Relaxed structures from a DFT study of the aqueous equilibrium [Ti(H3SiO4)(OH)3(H2O)2] + H4SiO4 ⇌ [TiO(H3SiO4)2(H2O)2] + 2 H2O; ligand, in any protonation state: silicate

They can include metastable forms and fragments. Learned potentials proposed many of the starting structures.

A dissolved species (10 H, 11 O, 2 Si and 1 Ti atoms, singlet), relaxed in B3LYP-D4 in a continuum of water:
24
pbc="F F F"
Ti -1.599 0.419 0.465
O 2.21 -0.343 1.396
Si 1.708 0.97 0.564
O 0.103 1.146 0.575
O 2.102 0.842 -1.041
O 2.499 2.202 1.29
O -1.095 -1.179 -0.296
Si -0.016 -2.056 -1.119
O -0.791 -3.327 -1.787
O 1.104 -2.515 0.012
O 0.709 -1.215 -2.319
O -2.287 2.396 1.359
O -2.329 -0.241 2.009
O -2.682 1.046 -0.88
H 1.888 -1.202 1.044
H 3.042 0.765 -1.269
H 2.354 3.105 0.972
H -0.324 -3.891 -2.422
H 1.837 -3.084 -0.272
H 1.254 -0.45 -2.026
H -1.864 2.628 2.203
H -2.143 3.163 0.78
H -3.027 0.217 2.505
H -2.655 0.603 -1.744

A dissolved species (12 H, 12 O, 2 Si and 1 Ti atoms, singlet), relaxed in B3LYP-D4 in a continuum of water:
27
pbc="F F F"
Ti 1.121 -1.008 0.825
O 0.066 -1.549 -0.673
Si -0.98 -1.033 -1.77
O -0.815 0.577 -2.093
O -0.73 -1.843 -3.17
O -2.493 -1.304 -1.146
O -0.132 0.246 1.523
Si -1.578 0.933 1.504
O -2.822 -0.124 1.374
O -1.571 1.951 0.186
O -1.942 1.751 2.878
O 2.594 0.221 1.926
O 1.096 -2.307 1.842
O 2.917 -1.574 -0.247
O 1.806 0.878 -0.907
H -3.264 -1.079 -1.688
H -2.839 -0.636 0.535
H -1.297 2.384 3.225
H -1.144 1.181 -1.386
H -1.217 -1.578 -3.965
H -2.359 2.499 0.042
H 1.916 1.737 -0.473
H 3.24 -0.841 -0.8
H 1.01 0.975 -1.466
H 3.68 -1.915 0.247
H 2.268 1.108 2.148
H 3.471 0.35 1.528

A dissolved species (8 H, 10 O, 2 Si and 1 Ti atoms, singlet), relaxed in B3LYP-D4 in a continuum of water:
21
pbc="F F F"
Ti -1.242 -0.793 1.576
O 3.023 -1.791 0.869
Si 1.808 -0.868 0.298
O 0.464 -1.25 1.123
O 1.432 -1.19 -1.28
O 2.22 0.703 0.472
O -1.629 0.522 0.374
Si -1.228 1.242 -1.023
O -2.504 2.126 -1.519
O 0.094 2.164 -0.65
O -0.856 0.166 -2.193
O -2.364 -2.202 1.426
O -1.361 -0.194 3.277
H 3.939 -1.594 0.623
H 2.118 -1.054 -1.953
H 1.573 1.352 0.115
H -2.524 2.48 -2.421
H 0.474 2.725 -1.344
H -0.061 -0.388 -2.025
H -2.506 -2.72 0.617
H -0.869 0.564 3.636

A dissolved species (10 H, 11 O, 2 Si and 1 Ti atoms, singlet), relaxed in B3LYP-D4 in a continuum of water:
24
pbc="F F F"
Ti 1.339 1.199 -0.501
O -2.792 0.839 -2.432
Si -1.663 0.143 -1.481
O -0.341 1.035 -1.255
O -1.117 -1.273 -2.117
O -2.366 -0.063 -0.008
O 1.299 0.717 1.275
Si 0.539 -0.208 2.37
O 0.867 -1.753 1.882
O 1.173 0.139 3.833
O -1.069 0.051 2.432
O 1.356 -1.158 -0.783
O 2.819 0.977 -1.572
O 1.484 3.006 -0.316
H -3.256 -0.443 0.055
H -1.581 -0.013 1.591
H 0.762 -0.224 4.632
H -1.731 -2 -2.302
H 0.613 -1.453 -1.349
H -2.632 0.911 -3.386
H 1.712 3.603 -1.048
H 0.336 -2.489 2.222
H 3.032 0.063 -1.823
H 1.218 -1.604 0.08

A dissolved species with 12 outer waters (34 H, 23 O, 2 Si and 1 Ti atoms, singlet), relaxed in B3LYP-D4 in a continuum of water:
60
pbc="F F F"
Ti -1.537 -0.633 0.944
O 2.409 -1.636 1.631
Si 1.749 -0.247 1.077
O 0.185 -0.08 1.436
O 1.841 -0.178 -0.575
O 2.665 0.92 1.773
O -0.976 -2.258 0.263
Si -0.038 -3.097 -0.772
O -0.817 -4.389 -1.375
O 1.311 -3.588 0.014
O 0.382 -2.111 -2.035
O -2.009 1.375 1.842
O -2.774 -1.216 2.156
O -2.225 0.07 -0.614
H 2.052 -2.449 1.208
H 2.739 -0.341 -0.973
H 2.24 1.823 1.894
H -1.703 -4.239 -1.801
H 2.169 -3.613 -0.506
H 0.882 -1.319 -1.737
H -2.971 1.496 2.014
H -1.676 2.165 1.372
H -3.558 -0.656 2.343
H -2.251 -0.449 -1.461
O -4.64 1.415 -0.481
H -4.31 2.344 -0.471
H -3.811 0.889 -0.576
O 1.418 3.206 2.149
H 0.655 3.269 1.525
H 1.952 3.995 1.974
O -2.081 -1.271 -2.967
H -2.153 -0.709 -3.753
H -1.126 -1.496 -2.872
O -0.066 1.655 -1.594
H -0.852 1.121 -1.351
H 0.687 1.087 -1.324
O 3.652 -3.476 -1.22
H 3.925 -2.531 -1.282
H 3.657 -3.801 -2.134
O 4.328 -0.766 -1.375
H 4.815 -0.254 -0.678
H 4.652 -0.438 -2.227
O -3.181 -3.764 -2.526
H -2.928 -2.86 -2.826
H -3.365 -4.261 -3.338
O -0.698 3.415 0.336
H -0.513 4.33 0.074
H -0.386 2.843 -0.42
O 5.289 0.679 0.731
H 4.43 0.902 1.152
H 5.68 1.533 0.49
O 3.899 0.369 4.245
H 3.463 0.563 3.388
H 3.893 1.214 4.717
O -4.674 0.907 2.177
H -5.369 1.357 2.681
H -4.846 1.102 1.218
O -3.485 3.935 -0.309
H -3.45 4.418 -1.148
H -2.549 3.728 -0.102

A dissolved species with 12 outer waters (34 H, 23 O, 2 Si and 1 Ti atoms, singlet), relaxed in B3LYP-D4 in a continuum of water:
60
pbc="F F F"
Ti -1.15 -0.633 2.013
O 3.175 -0.513 3.306
Si 2.086 0.037 2.222
O 0.648 -0.653 2.508
O 2.535 -0.346 0.682
O 2.019 1.672 2.398
O -1.088 -2.137 0.953
Si -0.152 -3 -0.06
O -1.075 -3.582 -1.28
O 0.498 -4.203 0.83
O 1.004 -2.062 -0.762
O -1.134 1.201 3.371
O -2.531 -1.161 3.12
O -1.534 0.592 0.723
H 3.831 0.158 3.603
H 2.613 0.404 0.031
H 1.446 2.163 1.756
H -0.788 -3.481 -2.232
H 1.079 -4.855 0.362
H 1.586 -1.494 -0.195
H -1.741 1.935 3.07
H -0.25 1.599 3.415
H -2.804 -0.611 3.871
H -1.775 0.359 -0.223
O 0.14 -0.657 -2.964
H 0.548 -1.069 -2.167
H 0.781 0.026 -3.28
O 4.518 1.882 3.77
H 3.698 2.221 3.36
H 4.502 2.22 4.678
O -1.852 4.193 0.163
H -1.99 5.135 -0.017
H -2.281 3.704 -0.588
O 2.475 1.756 -1.016
H 1.674 2.164 -0.593
H 3.196 2.388 -0.866
O -3.022 2.739 -1.821
H -2.87 3.088 -2.712
H -2.734 1.794 -1.862
O -0.371 -3.182 -3.825
H -0.188 -2.216 -3.723
H -1.146 -3.239 -4.404
O -2.183 0.122 -1.791
H -2.731 -0.701 -1.788
H -1.348 -0.111 -2.273
O 0.339 2.549 0.442
H -0.321 1.814 0.518
H -0.232 3.342 0.345
O 2.09 -5.973 -0.467
H 2.729 -5.514 -1.036
H 1.581 -6.531 -1.077
O -3.512 -2.263 -1.568
H -3.94 -2.609 -2.365
H -2.705 -2.815 -1.45
O -2.783 3.136 2.534
H -2.465 3.565 1.701
H -2.892 3.86 3.169
O 1.907 1.31 -3.668
H 2.704 0.968 -4.101
H 2.185 1.514 -2.742

A dissolved species with 12 outer waters (36 H, 24 O, 2 Si and 1 Ti atoms, singlet), relaxed in B3LYP-D4 in a continuum of water:
63
pbc="F F F"
Ti 0.236 -1.249 0.487
O -0.986 -1.481 -0.936
Si -1.864 -0.947 -2.17
O -1.437 0.605 -2.579
O -1.627 -1.866 -3.497
O -3.434 -0.925 -1.692
O -0.81 0.147 1.35
Si -2.017 1.181 1.058
O -3.453 0.444 0.73
O -1.704 2.102 -0.283
O -2.317 2.128 2.352
O 1.891 -0.369 1.464
O -0.021 -2.563 1.474
O 1.744 -2.255 -0.679
O 1.122 0.669 -1.267
H -4.078 -0.324 -2.167
H -3.491 -0.141 -0.064
H -1.618 2.221 3.044
H -1.615 1.273 -1.871
H -0.839 -2.467 -3.427
H -0.838 2.578 -0.25
H 1.107 1.563 -0.853
H 2.366 -1.681 -1.194
H 0.403 0.692 -1.925
H 2.341 -2.837 -0.12
H 1.831 0.565 1.793
H 2.831 -0.538 1.196
O 0.537 -3.435 -2.996
H 0.939 -3.071 -2.177
H 1.254 -3.435 -3.648
O -0.502 1.516 -5.019
H -0.825 1.21 -4.142
H 0.194 2.157 -4.812
O -5.472 2.065 -0.344
H -5.163 2.984 -0.341
H -4.773 1.562 0.133
O 1.715 2.176 2.372
H 1.041 2.238 3.098
H 2.539 2.531 2.738
O 3.479 -3.532 0.88
H 4.004 -2.707 0.933
H 2.991 -3.578 1.738
O 3.419 -0.48 -1.882
H 3.665 -0.523 -2.818
H 2.629 0.119 -1.811
O 0.815 3.076 -0.005
H 1.175 2.882 0.898
H 1.179 3.93 -0.279
O -0.646 -0.52 4.051
H -0.709 -0.382 3.075
H 0.121 -1.101 4.168
O 4.414 -0.886 0.633
H 4.286 -0.678 -0.321
H 5.146 -0.331 0.94
O -5.184 0.773 -2.749
H -4.772 1.364 -3.399
H -5.321 1.331 -1.942
O 1.859 -3.583 3.122
H 2.105 -2.896 3.759
H 1.121 -3.187 2.59
O -0.297 2.138 4.182
H -0.364 1.163 4.36
H -0.322 2.587 5.04

A dissolved species with 12 outer waters (36 H, 24 O, 2 Si and 1 Ti atoms, singlet), relaxed in B3LYP-D4 in a continuum of water:
63
pbc="F F F"
Ti 0.711 -0.85 0.025
O -0.632 -1.67 -1.011
Si -1.888 -1.658 -2.003
O -2.654 -0.193 -2.049
O -1.366 -1.928 -3.532
O -2.926 -2.822 -1.481
O -0.454 0.319 0.91
Si -1.957 0.64 1.401
O -2.763 -0.72 1.807
O -2.86 1.313 0.196
O -1.9 1.732 2.632
O 2.076 0.736 0.186
O 1.177 -1.991 1.178
O 1.996 -1.273 -1.6
O -0.776 1.787 -2.923
H -3.779 -2.914 -1.931
H -2.233 -1.549 1.949
H -1.154 1.583 3.27
H -2.84 0.298 -1.207
H -1.985 -1.78 -4.303
H -2.493 2.15 -0.196
H -0.867 2.44 -2.196
H 1.666 -0.88 -2.468
H -1.469 1.128 -2.716
H 2.941 -1.027 -1.481
H 2.004 1.378 0.948
H 3.027 0.529 0.019
O 4.028 -1.136 3.991
H 4.418 -1.751 4.631
H 4.093 -1.596 3.12
O -0.5 4.03 1.589
H 0.386 3.62 1.708
H -1.096 3.396 2.039
O 0.908 -0.271 -3.777
H 0.157 -0.901 -3.853
H 0.476 0.56 -3.472
O 1.248 -1.191 3.858
H 1.173 -1.457 2.913
H 2.22 -1.16 4.015
O -4.131 0.684 -4.213
H -3.637 0.44 -3.396
H -3.763 1.541 -4.478
O -1.565 3.477 -0.827
H -2.09 4.234 -1.128
H -1.1 3.779 -0.001
O -3.051 -1.446 -5.551
H -2.581 -1.168 -6.351
H -3.476 -0.624 -5.198
O 4.374 -0.484 -0.506
H 4.399 -1.169 0.208
H 5.29 -0.263 -0.728
O 1.787 2.503 2.149
H 1.341 2.09 2.935
H 2.606 2.898 2.483
O 3.881 -2.276 1.482
H 2.896 -2.261 1.361
H 4.146 -3.202 1.376
O -1.282 -2.965 2.135
H -1.177 -3.197 3.07
H -0.378 -2.717 1.832
O 0.335 1.295 4.092
H 0.657 0.346 4.05
H 0.408 1.567 5.019
